Relaxed crystal structures

Fe6Zn2CN (Amm2), relaxed in r2SCAN:
{"group": "Amm2", "cell": {"a": 7.673, "b": 5.266, "c": 5.555}, "sites": [["Fe", "4c", 0.2508, 0, 0], ["Fe", "4d", 0, 0.2482, 0.2216], ["Fe", "4e", 0.5, 0.2462, 0.7721], ["Zn", "4c", 0.246, 0, 0.4986], ["C", "2a", 0, 0, 0.9661], ["N", "2b", 0.5, 0, 0.0318]]}

Fe7ZnC (I-4m2), relaxed in r2SCAN:
{"group": "I-4m2", "cell": {"a": 5.677, "c": 6.349}, "sites": [["Fe", "4e", 0, 0, 0.2915], ["Fe", "8g", 0.2448, 0.2448, 0], ["Fe", "2c", 0, 0.5, 0.25], ["Zn", "2d", 0, 0.5, 0.75], ["C", "2a", 0, 0, 0]]}

Fe7ZnC (I-4m2), relaxed in PBE:
{"group": "I-4m2", "cell": {"a": 5.608, "c": 6.417}, "sites": [["Fe", "4e", 0, 0, 0.2899], ["Fe", "8g", 0.2448, 0.2448, 0], ["Fe", "2c", 0, 0.5, 0.25], ["Zn", "2d", 0, 0.5, 0.75], ["C", "2a", 0, 0, 0]]}

MnFe6ZnC (I-4m2), relaxed in r2SCAN:
{"group": "I-4m2", "cell": {"a": 5.668, "c": 6.455}, "sites": [["Fe", "4e", 0, 0, 0.2911], ["Fe", "8g", 0.2445, 0.2445, 0], ["Mn", "2c", 0, 0.5, 0.25], ["Zn", "2d", 0, 0.5, 0.75], ["C", "2a", 0, 0, 0]]}

Fe6NiZnC (I-4m2), relaxed in r2SCAN:
{"group": "I-4m2", "cell": {"a": 5.565, "c": 6.552}, "sites": [["Fe", "4e", 0, 0, 0.2868], ["Fe", "8g", 0.248, 0.248, 0], ["Ni", "2c", 0, 0.5, 0.25], ["Zn", "2d", 0, 0.5, 0.75], ["C", "2a", 0, 0, 0]]}

Fe8ZnC (C2/m), relaxed in r2SCAN:
{"group": "C2/m", "cell": {"a": 4.222, "b": 8.48, "c": 6.543, "beta": 104.75}, "sites": [["Fe", "4i", 0.3976, 0, 0.1942], ["Fe", "8j", 0.1378, 0.1682, 0.8334], ["Fe", "4h", 0, 0.3261, 0.5], ["Zn", "2c", 0, 0, 0.5], ["C", "2a", 0, 0, 0]]}
